Relaxed structures from a DFT study of these cases:
- an O vacancy near the interface of amorphous Al2O3 on amorphous InGa3Zn2O8
- an O vacancy with added N near the interface of amorphous Al2O3 on amorphous InGa3Zn2O8

They can include metastable forms and reference structures, such as a clean host or a free molecule. Learned potentials proposed many of the starting structures, and made any amorphous part.

A periodic cell (Al52Ga30In10NO157Zn20, charge +3), relaxed in HSE06:
270
Lattice="11 0 0 0 11 0 0 0 25.3497" pbc="T T T"
Ga 8.411 3.867 0.201
O 7.88 9.371 0.274
O 0.317 9.932 0.263
Zn 7.262 0.261 0.439
In 2.584 3.942 0.354
Zn 3.647 0.738 0.617
Ga 5.622 5.212 0.939
O 5.935 7.16 0.925
Ga 9.632 9.105 0.933
Ga 3.305 7.322 1.011
O 3.761 5.512 1.071
O 8.96 5.453 1.134
O 5.839 3.169 1.187
In 10.953 6.182 1.153
O 1.47 7.736 1.193
O 3.037 2.365 1.626
O 9.075 2.829 1.593
Zn 0.019 2.915 1.639
O 0.466 1.015 1.742
O 3.349 10.157 1.668
Zn 1.5 9.825 1.855
O 6.363 0.38 2.121
O 9.148 10.479 2.191
O 0.777 4.561 2.335
O 9.951 7.774 2.377
Ga 6.111 2.095 2.615
O 4.003 7.849 2.673
O 6.054 5.422 2.798
Zn 8.395 6.395 2.776
Ga 5.728 7.26 3.019
Ga 10.417 0.391 3.122
Zn 8.708 3.63 3.242
O 7.371 7.956 3.305
In 7.427 10.003 3.298
Ga 2.87 2.065 3.395
Ga 3.955 9.931 3.36
O 0.517 9.866 3.643
O 4.705 2.524 3.871
Zn 4.851 4.547 3.934
Ga 10.884 8.112 3.937
O 7.321 2.414 3.981
Ga 1.341 4.914 4.041
O 1.145 6.816 4.029
O 2.954 0.405 4.051
O 5.569 9.951 4.229
O 10.025 1.734 4.333
O 8.769 5.177 4.303
Zn 3.044 7.197 4.343
O 1.783 2.994 4.514
O 3.185 5.207 4.699
O 5.189 7.257 5.044
O 3.227 8.999 4.981
O 8.556 10.611 5.003
Zn 1.836 10.331 5.11
Ga 8.305 1.461 5.26
Ga 5.448 2.366 5.603
Zn 10.759 2.901 5.708
O 5.856 4.195 5.715
Ga 5.049 9.012 5.748
O 0.558 4.686 5.775
O 10.303 8.151 5.752
In 7.775 4.882 6.107
O 6.695 1.231 6.308
Zn 4.774 5.944 6.345
In 2.49 3.885 6.437
O 8.82 2.843 6.52
In 8.748 9.312 6.59
O 3.944 2.348 6.737
Zn 10.713 6.047 6.755
O 1.093 10.17 6.84
O 4.683 10.471 6.936
O 6.766 8.993 6.984
Ga 0.46 8.555 7.28
O 0.944 2.548 7.41
O 8.992 5.828 7.415
Ga 6.447 10.809 7.629
Zn 1.427 0.746 7.689
O 3.576 5.144 7.708
O 6.16 6.052 7.683
O 1.137 6.986 7.708
O 8.433 0.084 8.077
O 3.906 8.133 8.221
In 7.911 2.281 8.428
O 9.954 8.925 8.38
Ga 4.31 1.866 8.454
Ga 4.048 9.892 8.563
O 5.998 1.283 8.814
Zn 2.733 6.648 8.839
O 3.054 0.488 8.888
Ga 5.263 4.811 8.873
In 5.991 7.742 8.869
O 6.958 4.011 9.048
Ga 0.205 2.816 9.103
Zn 8.491 5.251 9.2
O 5.783 9.841 9.425
O 0.109 0.867 9.483
O 9.518 3.261 9.516
O 4.252 3.282 9.591
Ga 9.449 10.878 9.698
O 1.429 3.942 9.883
O 7.697 7.309 9.934
Ga 9.422 7.927 9.874
O 4.745 6.218 10.025
O 9.914 6.227 10.292
Zn 1.728 0.329 10.396
O 8.203 1.033 10.534
Zn 6.316 0.358 10.618
O 3.442 9.275 10.569
O 1.848 6.768 10.71
Ga 2.946 3.446 10.842
O 9.773 9.466 10.942
N 2.352 9.541 11.029
In 0.429 5.291 11.237
O 2.386 1.773 11.513
In 9.095 2.581 11.686
Ga 4.436 6.324 11.832
Zn 7.817 6.348 11.77
O 5.297 1.108 12.104
O 3.535 4.641 12.099
Ga 1.909 7.931 12.106
O 10.939 3.426 12.159
O 8.23 4.49 12.151
O 6.048 6.937 12.421
Zn 3.683 0.568 12.811
O 10.257 0.918 12.771
Ga 0.951 1.557 12.795
O 8.434 7.907 12.926
Ga 9.765 9.169 12.861
O 3.46 7.484 12.969
O 0.467 8.287 13.167
O 0.502 5.643 13.324
O 2.012 10.988 13.386
Ga 6.239 1.899 13.463
O 8.064 2.075 13.586
Ga 6.706 8.266 13.579
O 6.046 3.703 13.697
Zn 4.155 4.114 13.811
Al 7.857 4.164 13.847
O 6.508 10.067 13.775
O 1.396 2.74 14.04
Al 0.147 4.036 13.965
Al 0.558 6.988 14.432
O 9.666 10.022 14.482
Ga 9.409 0.916 14.601
O 9.499 3.977 14.637
O 7.505 5.658 14.805
Al 3.722 7.497 14.856
O 4.207 5.708 15.011
O 5.478 1.374 15.103
O 5.745 7.629 15.104
O 3.369 9.296 15.075
Al 2 10.437 15.104
O 2.07 6.78 15.24
Al 6.446 10.845 15.328
O 3.325 3.423 15.512
O 10.261 7.252 15.524
Al 5.883 5.806 15.631
Al 1.502 2.492 15.823
O 0.857 4.294 15.786
Al 2.551 5.12 15.848
O 8.024 0.399 15.913
O 10.543 1.897 15.851
Al 8.659 6.534 15.911
O 2.318 0.926 15.979
Al 9.93 9.01 16.017
O 0.686 9.647 16.009
O 8.221 8.3 16.101
Al 4.812 2.71 16.203
Al 9.777 3.515 16.412
O 5.837 4.149 16.503
O 5.72 9.822 16.529
Al 4.066 9.357 16.728
Al 6.577 8.253 16.769
O 8.11 2.844 17.001
O 9.002 5.134 16.976
O 4.059 7.635 16.975
O 6.79 6.404 17.152
Al 7.344 4.39 17.414
Al 8.013 1.183 17.506
O 2.63 5.294 17.587
O 2.926 10.197 17.634
O 4.375 1.93 17.669
O 1.627 2.563 17.729
Al 1.182 9.626 17.745
Al 2.753 1.013 17.91
Al 2.911 6.966 18.14
O 10.254 9.137 18.068
O 10.413 3.46 18.18
O 1.46 7.96 18.206
O 6.593 0.602 18.352
Al 1.285 4.327 18.363
O 9.445 0.816 18.469
Al 0.005 1.799 18.533
O 6.891 8.539 18.491
O 0.979 0.218 18.558
O 0.213 5.719 18.594
Al 9.549 5.066 18.941
Al 10.842 7.431 18.943
Al 7.333 6.85 18.954
O 9.084 6.878 19.029
O 7.568 4.809 19.11
Al 5.205 1.553 19.228
Al 9.553 10.257 19.338
Al 6.454 10.065 19.43
O 4.791 9.367 19.648
O 3.464 0.931 19.67
O 3.55 6.802 19.751
O 6.027 2.928 20.125
O 2.017 4.236 20.052
O 6.054 6.47 20.123
O 0.59 1.905 20.224
O 8.064 10.083 20.217
Al 1.099 0.152 20.455
Al 6.227 4.72 20.543
O 5.803 0.477 20.642
Al 4.99 7.856 20.634
O 2.197 9.726 20.591
O 9.863 4.723 20.665
O 0.268 7.501 20.662
Al 3.857 10.472 20.673
Al 3.041 5.509 20.814
O 10.549 10.337 20.752
Al 1.43 3.026 21.227
O 4.475 4.652 21.428
Al 6.675 1.839 21.461
Al 0.139 5.827 21.516
Al 1.816 8.141 21.527
O 6.319 8.665 21.608
O 8.354 2.361 21.931
O 1.887 6.255 21.903
O 3.693 8.151 21.904
Al 7.727 9.588 21.887
O 7.279 4.893 22.036
Al 8.961 4.213 22.126
O 1.122 0.413 22.247
O 2.807 2.447 22.232
O 0.533 3.987 22.356
O 4.012 10.907 22.48
Al 4.244 3.388 22.643
Al 10.737 10.195 22.569
O 9.215 9.071 22.702
O 5.733 2.462 22.825
O 9.915 6.031 22.784
O 7.238 0.104 22.856
Al 2.59 0.827 23.015
O 0.912 8.835 23.029
Al 8.584 1.406 23.43
Al 6.691 5.776 23.458
Al 9.372 7.49 23.519
Al 4.305 7.933 23.513
Al 5.498 10.773 23.462
O 5.142 6.443 23.631
O 10.071 0.502 23.845
O 9.359 3.748 23.906
Al 0.12 3.984 24.026
O 7.709 7.126 24
O 5.493 9.141 24.187
O 4.151 3.473 24.402
O 2.193 0.589 24.673
Al 5.824 2.626 24.728
O 2.966 8.049 24.662
O 7.63 1.966 24.823
O 6.741 4.562 24.812
Al 1.136 8.435 24.773
O 5.292 0.839 24.877
O 1.012 5.169 24.972
O 10.346 7.742 24.993
O 0.595 2.624 25.055
Al 6.713 8.162 25.06
Al 0.478 0.787 25.187

A periodic cell (Al52Ga30In10NO157Zn20, charge +2, net moment 1 μB), relaxed in HSE06:
270
Lattice="11 0 0 0 11 0 0 0 25.3497" pbc="T T T"
Ga 8.338 3.906 0.196
O 7.837 9.366 0.205
O 0.255 9.9 0.297
In 2.492 3.858 0.373
Zn 7.458 0.284 0.707
Zn 3.553 0.734 0.719
O 5.795 7.151 0.843
Ga 5.544 5.202 0.919
Ga 9.54 9.101 0.927
O 3.677 5.436 1.042
Ga 3.241 7.232 0.957
O 8.844 5.491 1.134
O 5.735 3.165 1.184
In 10.859 6.176 1.191
O 1.409 7.712 1.167
O 8.97 2.871 1.588
O 0.299 1.023 1.701
Zn 10.924 2.914 1.665
O 2.885 2.342 1.759
Zn 1.442 9.657 1.899
O 3.154 10.432 2.085
O 6.246 0.379 2.234
O 8.933 10.533 2.16
O 9.818 7.799 2.334
O 0.615 4.559 2.396
Ga 6.02 2.13 2.631
O 3.85 7.821 2.602
O 5.965 5.476 2.769
Zn 8.227 6.465 2.757
Ga 5.559 7.314 3.003
Ga 10.261 0.411 3.081
Zn 8.638 3.775 3.214
O 7.19 8.047 3.2
Ga 2.732 2.082 3.547
In 7.238 10.048 3.524
O 0.328 9.864 3.59
Ga 3.771 10.217 3.752
O 7.273 2.52 3.926
O 4.608 2.567 3.886
Zn 4.739 4.633 3.914
O 0.98 6.837 3.938
Ga 10.661 8.091 3.952
Ga 1.191 4.949 4.109
Zn 2.885 7.198 4.22
O 10.03 1.814 4.27
O 8.704 5.311 4.286
O 5.389 9.958 4.542
O 2.733 0.58 4.628
O 1.652 3.082 4.605
O 3.077 5.244 4.673
O 5.01 7.289 5.005
O 2.931 8.99 4.992
O 8.547 10.712 5.024
Ga 8.346 1.593 5.171
Zn 1.355 10.126 5.198
Ga 5.477 2.553 5.557
O 5.924 4.33 5.648
O 10.188 8.215 5.706
Zn 10.822 2.936 5.81
O 0.536 4.862 5.907
Ga 4.568 8.852 5.973
O 6.671 1.304 6.119
In 7.888 5.037 6.204
Zn 4.897 5.968 6.343
O 8.841 2.942 6.44
In 2.441 4.05 6.533
Zn 10.872 6.534 6.73
O 4.023 2.427 6.776
In 9.105 9.618 6.77
Zn 2.51 0.914 6.893
O 1.2 10.44 7.033
O 4.5 10.496 7.005
Ga 6.289 10.9 7.221
O 7.096 9.275 7.331
O 1.138 2.492 7.359
O 9.209 5.933 7.453
O 6.349 6.151 7.624
O 3.732 5.167 7.706
O 1.364 7.28 7.766
O 4.233 8.156 7.805
O 9.034 0.348 8.024
Ga 1.077 9.008 8.175
In 8.141 2.245 8.402
Ga 4.59 1.997 8.518
O 10.224 9.065 8.604
O 6.217 1.148 8.659
Zn 2.983 6.733 8.752
In 6.203 7.892 8.833
Ga 3.948 9.854 8.753
O 3.314 0.754 8.868
O 7.173 4.034 8.891
Ga 5.507 4.915 8.864
Ga 0.444 2.68 9.077
Zn 8.899 5.144 9.16
O 9.736 3.274 9.441
O 2.261 9.46 9.589
O 4.571 3.384 9.671
O 1.618 3.952 9.823
Ga 9.712 10.94 9.752
O 0.251 0.998 9.934
O 4.859 6.343 9.923
O 5.43 9.67 9.874
O 7.83 7.368 9.979
Ga 9.551 7.957 9.953
Zn 2.04 0.297 10.264
O 10.137 6.274 10.338
Zn 6.453 0.272 10.486
O 8.298 1.034 10.477
Ga 3.112 3.376 10.791
O 2.227 6.877 10.765
O 9.778 9.5 11.045
In 0.75 5.37 11.188
O 2.469 1.78 11.485
In 9.14 2.596 11.613
Zn 7.815 6.305 11.686
Ga 4.349 6.375 11.719
O 5.497 0.999 12.011
O 3.538 4.667 12.038
Ga 2.115 8.282 11.96
O 10.993 3.488 12.072
O 8.229 4.459 12.101
O 6.034 6.836 12.373
Ga 0.921 1.796 12.49
N 2.72 10.088 12.494
O 10.293 1.016 12.789
Zn 4.63 10.457 12.784
Ga 9.813 9.1 12.867
O 3.545 7.552 12.981
O 8.441 7.849 12.97
O 0.538 8.246 13.006
O 0.644 5.597 13.277
O 1.893 10.697 13.349
Ga 6.227 1.919 13.376
O 8.064 2.117 13.58
Ga 6.701 8.09 13.559
O 6.02 3.702 13.659
Zn 4.13 4.116 13.75
Al 7.86 4.109 13.798
O 6.261 9.922 13.754
Al 0.175 4.037 13.923
O 1.346 2.675 13.995
Al 0.663 6.998 14.291
Ga 9.458 0.938 14.544
O 9.671 10.006 14.456
O 9.526 4.014 14.6
O 7.499 5.606 14.777
Al 3.748 7.47 14.845
O 5.489 1.335 15.041
O 4.202 5.676 15.008
O 5.765 7.565 15.114
O 3.432 9.291 15.095
O 2.093 6.785 15.237
Al 2.033 10.381 15.17
Al 6.418 10.819 15.311
O 10.315 7.236 15.359
O 3.309 3.396 15.468
Al 5.879 5.738 15.623
O 8.009 0.361 15.846
Al 1.49 2.467 15.765
O 0.86 4.267 15.758
Al 2.547 5.098 15.826
Al 8.755 6.458 15.767
O 2.304 0.908 15.937
O 10.533 1.886 15.856
Al 9.949 8.958 15.954
O 0.688 9.597 16.012
Al 4.796 2.662 16.138
O 8.264 8.194 16.086
Al 9.789 3.51 16.382
O 5.838 4.081 16.468
O 5.759 9.759 16.521
Al 6.615 8.171 16.758
Al 4.1 9.314 16.775
O 9.009 5.131 16.942
O 8.123 2.826 16.964
O 4.053 7.598 16.988
O 6.726 6.33 17.173
Al 8.008 1.154 17.449
Al 7.343 4.375 17.38
O 4.371 1.882 17.617
O 2.608 5.257 17.572
O 2.899 10.177 17.583
O 1.614 2.531 17.704
Al 1.159 9.586 17.759
Al 2.737 0.996 17.885
Al 2.892 6.923 18.132
O 10.245 9.095 18.075
O 10.407 3.443 18.167
O 1.449 7.926 18.221
O 6.594 0.571 18.324
O 9.433 0.781 18.428
Al 1.264 4.293 18.352
O 0.965 0.189 18.55
Al 10.992 1.77 18.501
O 6.897 8.487 18.48
O 0.195 5.692 18.599
Al 9.533 5.028 18.949
Al 7.311 6.786 18.947
Al 10.814 7.401 18.95
O 7.565 4.749 19.093
O 9.061 6.831 19.059
Al 5.196 1.515 19.188
Al 9.528 10.234 19.323
Al 6.434 10.013 19.407
O 3.454 0.908 19.632
O 4.751 9.327 19.591
O 3.522 6.754 19.748
O 6.004 2.87 20.13
O 1.977 4.204 20.054
O 6.016 6.406 20.1
O 0.559 1.88 20.209
O 8.038 10.081 20.206
Al 1.07 0.135 20.457
Al 6.193 4.661 20.532
O 5.749 0.418 20.608
Al 4.952 7.811 20.595
O 2.179 9.722 20.587
O 9.837 4.672 20.676
O 0.24 7.478 20.667
O 10.52 10.316 20.742
Al 3.858 10.459 20.661
Al 3.007 5.47 20.819
Al 1.38 2.999 21.233
O 4.433 4.589 21.42
Al 6.62 1.766 21.48
Al 0.103 5.801 21.526
Al 1.783 8.128 21.519
O 6.297 8.618 21.527
O 1.857 6.232 21.905
O 3.658 8.143 21.873
Al 7.669 9.568 21.867
O 8.296 2.317 21.966
O 7.234 4.853 22.029
Al 8.91 4.169 22.13
O 2.752 2.404 22.235
O 1.073 0.393 22.259
O 0.501 3.97 22.375
O 3.976 10.892 22.484
Al 10.684 10.177 22.562
Al 4.189 3.34 22.652
O 9.158 9.055 22.685
O 7.153 0.085 22.832
O 5.671 2.399 22.843
O 9.865 6.016 22.775
Al 2.545 0.788 23.043
O 0.864 8.822 23.02
Al 6.622 5.75 23.436
Al 8.496 1.341 23.461
Al 9.305 7.471 23.509
Al 4.248 7.906 23.488
Al 5.43 10.781 23.532
O 5.061 6.4 23.554
O 10.009 0.47 23.86
O 9.304 3.741 23.922
Al 0.067 3.975 24.042
O 7.635 7.106 23.977
O 5.436 9.114 24.148
O 4.069 3.421 24.41
O 2.907 8.035 24.644
O 2.143 0.534 24.71
Al 5.738 2.555 24.76
O 6.668 4.543 24.799
Al 1.055 8.407 24.762
O 5.142 0.822 24.931
O 7.551 1.883 24.865
O 0.931 5.153 25.018
O 10.283 7.721 24.975
Al 6.655 8.162 25.044
O 0.576 2.609 25.05
Al 0.419 0.759 25.211

A periodic cell (Al52Ga30In10NO157Zn20, charge +3, net moment 2 μB), relaxed in HSE06:
270
Lattice="11 0 0 0 11 0 0 0 25.3497" pbc="T T T"
Ga 8.359 3.96 0.181
O 7.844 9.362 0.215
O 0.274 9.913 0.314
In 2.485 3.871 0.406
Zn 7.487 0.293 0.736
Zn 3.544 0.731 0.728
O 5.619 7.145 0.696
Ga 5.522 5.203 0.941
Ga 9.556 9.113 0.939
Ga 3.399 7.268 0.956
O 3.661 5.425 1.108
O 8.89 5.534 1.095
O 5.727 3.176 1.193
In 10.924 6.204 1.216
O 1.49 7.723 1.173
O 8.956 2.905 1.566
O 0.292 1.042 1.711
Zn 10.906 2.924 1.659
O 2.883 2.329 1.759
Zn 1.453 9.629 1.922
O 3.167 10.407 2.072
O 6.242 0.375 2.234
O 8.941 10.549 2.159
O 9.833 7.813 2.336
O 0.651 4.545 2.378
Ga 6.019 2.127 2.631
Zn 8.238 6.469 2.724
O 3.895 7.836 2.665
O 5.968 5.521 2.776
Ga 10.271 0.414 3.098
O 7.183 8.06 3.097
Zn 8.63 3.773 3.218
Ga 5.556 7.317 3.232
Ga 2.737 2.058 3.547
In 7.243 10.049 3.522
O 0.333 9.864 3.603
Ga 3.786 10.169 3.736
O 7.282 2.514 3.912
O 4.608 2.566 3.883
Zn 4.729 4.615 3.888
O 0.943 6.815 3.909
Ga 10.648 8.095 3.967
Ga 1.199 4.927 4.105
Zn 2.824 7.195 4.198
O 10.028 1.828 4.273
O 8.688 5.324 4.268
O 5.397 9.905 4.538
O 2.756 0.548 4.609
O 1.677 3.074 4.611
O 3.083 5.268 4.667
O 2.939 8.956 5.006
O 8.56 10.708 5.015
O 5.089 7.282 5.097
Ga 8.339 1.59 5.171
Zn 1.379 10.125 5.203
Ga 5.463 2.542 5.562
O 5.919 4.318 5.633
O 10.178 8.206 5.715
Zn 10.808 2.933 5.821
O 0.531 4.852 5.897
Ga 4.56 8.847 6.008
O 6.656 1.279 6.092
In 7.881 5.04 6.193
O 8.821 2.942 6.44
Zn 4.88 5.914 6.372
In 2.428 4.039 6.54
Zn 10.869 6.523 6.736
O 4.016 2.415 6.783
In 9.104 9.618 6.773
Zn 2.508 0.908 6.918
O 1.214 10.431 7.039
O 4.498 10.489 7.017
Ga 6.289 10.895 7.224
O 7.095 9.27 7.337
O 1.128 2.481 7.359
O 9.204 5.921 7.447
O 6.346 6.119 7.64
O 3.706 5.148 7.721
O 1.359 7.273 7.767
O 4.227 8.15 7.828
O 9.036 0.351 8.019
Ga 1.079 9.001 8.181
In 8.144 2.246 8.408
Ga 4.591 1.991 8.526
O 10.224 9.065 8.601
O 6.222 1.149 8.652
Zn 2.977 6.72 8.753
In 6.201 7.88 8.834
Ga 3.948 9.849 8.773
O 3.318 0.746 8.884
O 7.186 4.024 8.948
Ga 5.528 4.902 8.903
Ga 0.446 2.674 9.081
Zn 8.899 5.144 9.162
O 9.742 3.272 9.444
O 2.255 9.453 9.609
O 4.577 3.376 9.681
Ga 9.711 10.941 9.747
O 1.622 3.945 9.821
O 0.252 0.995 9.941
O 4.865 6.337 9.93
Ga 9.549 7.952 9.942
O 5.435 9.666 9.884
O 7.83 7.356 9.978
Zn 2.038 0.294 10.277
O 10.148 6.275 10.329
Zn 6.459 0.269 10.482
O 8.299 1.034 10.475
Ga 3.113 3.373 10.793
O 2.245 6.872 10.764
O 9.764 9.498 11.033
In 0.759 5.37 11.177
O 2.468 1.781 11.494
In 9.134 2.607 11.6
Zn 7.798 6.302 11.683
Ga 4.331 6.382 11.716
Ga 2.115 8.297 11.936
O 5.499 1.005 12.002
O 3.528 4.669 12.037
O 10.988 3.495 12.068
O 8.223 4.463 12.106
O 6.019 6.835 12.377
Ga 0.916 1.804 12.485
N 2.715 10.098 12.49
O 10.286 1.032 12.789
Ga 9.803 9.095 12.844
Zn 4.626 10.468 12.773
O 3.531 7.561 12.983
O 8.435 7.841 12.978
O 0.536 8.251 12.986
O 0.666 5.593 13.272
O 1.881 10.702 13.343
Ga 6.223 1.925 13.367
Ga 6.69 8.097 13.548
O 8.06 2.129 13.586
O 6.011 3.704 13.67
Zn 4.124 4.125 13.744
Al 7.854 4.106 13.8
O 6.255 9.926 13.752
Al 0.166 4.042 13.906
O 1.333 2.682 13.997
Al 0.675 7.004 14.265
O 9.663 10.014 14.428
Ga 9.452 0.953 14.534
O 9.526 4.035 14.602
O 7.495 5.596 14.791
Al 3.742 7.476 14.841
O 5.489 1.339 15.036
O 4.196 5.681 15.012
O 5.773 7.568 15.116
O 3.421 9.302 15.088
O 2.085 6.79 15.243
Al 2.018 10.384 15.155
O 10.323 7.239 15.334
Al 6.419 10.826 15.304
O 3.298 3.401 15.468
Al 5.873 5.743 15.624
Al 8.769 6.453 15.739
O 8.013 0.366 15.844
Al 1.479 2.463 15.761
O 0.84 4.266 15.78
Al 2.537 5.098 15.817
O 2.292 0.903 15.939
O 10.529 1.892 15.865
Al 9.941 8.961 15.893
O 0.67 9.604 16.015
Al 4.798 2.672 16.121
O 8.279 8.188 16.088
Al 9.809 3.534 16.375
O 5.837 4.088 16.476
O 5.764 9.766 16.523
Al 6.623 8.175 16.75
Al 4.1 9.33 16.758
O 8.141 2.846 16.963
O 9.035 5.161 16.956
O 4.049 7.612 16.962
O 6.727 6.332 17.183
Al 8.016 1.17 17.44
Al 7.353 4.394 17.367
O 4.372 1.881 17.596
O 2.576 5.269 17.567
O 2.894 10.171 17.59
O 1.606 2.523 17.703
Al 1.152 9.591 17.756
Al 2.739 0.997 17.87
Al 2.896 6.936 18.096
O 10.25 9.082 18.116
O 10.417 3.461 18.181
O 1.436 7.917 18.222
O 6.605 0.584 18.326
Al 1.251 4.28 18.34
O 9.434 0.786 18.435
Al 10.993 1.771 18.494
O 6.918 8.492 18.477
O 0.958 0.185 18.561
O 0.203 5.684 18.739
Al 7.315 6.789 18.947
Al 10.793 7.405 18.884
Al 9.515 5.005 18.992
O 7.579 4.745 19.092
O 9.073 6.827 19.124
Al 5.197 1.529 19.162
Al 9.527 10.243 19.334
Al 6.442 10.016 19.392
O 3.452 0.933 19.616
O 4.76 9.332 19.592
O 3.562 6.76 19.693
O 1.997 4.162 20.023
O 6 2.87 20.128
O 6.024 6.399 20.096
O 0.539 1.883 20.218
O 8.036 10.096 20.22
Al 1.068 0.143 20.457
Al 6.172 4.66 20.526
O 5.722 0.416 20.597
Al 4.963 7.809 20.585
O 2.21 9.758 20.594
Al 3.901 10.507 20.648
O 9.782 4.599 20.735
Al 3.015 5.458 20.702
O 0.242 7.531 20.695
O 10.544 10.261 20.747
Al 1.417 2.978 21.226
O 4.392 4.583 21.386
Al 6.577 1.748 21.481
O 6.302 8.598 21.521
Al 0.037 5.667 21.574
O 1.747 6.334 21.649
Al 1.854 8.26 21.578
O 3.659 8.118 21.875
Al 7.663 9.551 21.874
O 8.266 2.252 21.964
O 7.202 4.821 22.032
Al 8.798 4.027 22.118
O 2.769 2.392 22.237
O 1.065 0.41 22.257
O 0.611 4.032 22.376
O 3.974 10.886 22.483
Al 10.682 10.194 22.588
Al 4.184 3.363 22.664
O 9.164 9.057 22.69
O 7.126 0.062 22.832
O 5.661 2.413 22.845
O 9.919 6.082 22.815
Al 2.546 0.785 23.049
O 0.896 8.854 23.038
Al 6.625 5.752 23.441
O 5.046 6.352 23.425
Al 8.458 1.276 23.474
Al 4.288 7.882 23.484
Al 5.414 10.78 23.549
Al 9.308 7.493 23.559
O 9.996 0.454 23.861
O 9.306 3.751 23.875
Al 0.071 3.99 24.035
O 7.629 7.111 23.995
O 5.449 9.111 24.13
O 4.065 3.449 24.419
O 2.937 8.014 24.622
O 2.139 0.536 24.711
Al 5.729 2.56 24.773
O 6.677 4.554 24.809
Al 1.098 8.417 24.794
O 5.118 0.833 24.928
O 7.538 1.865 24.862
O 0.556 2.612 25.033
O 0.941 5.162 25.008
O 10.315 7.749 24.998
Al 6.648 8.174 25.061
Al 0.426 0.765 25.232
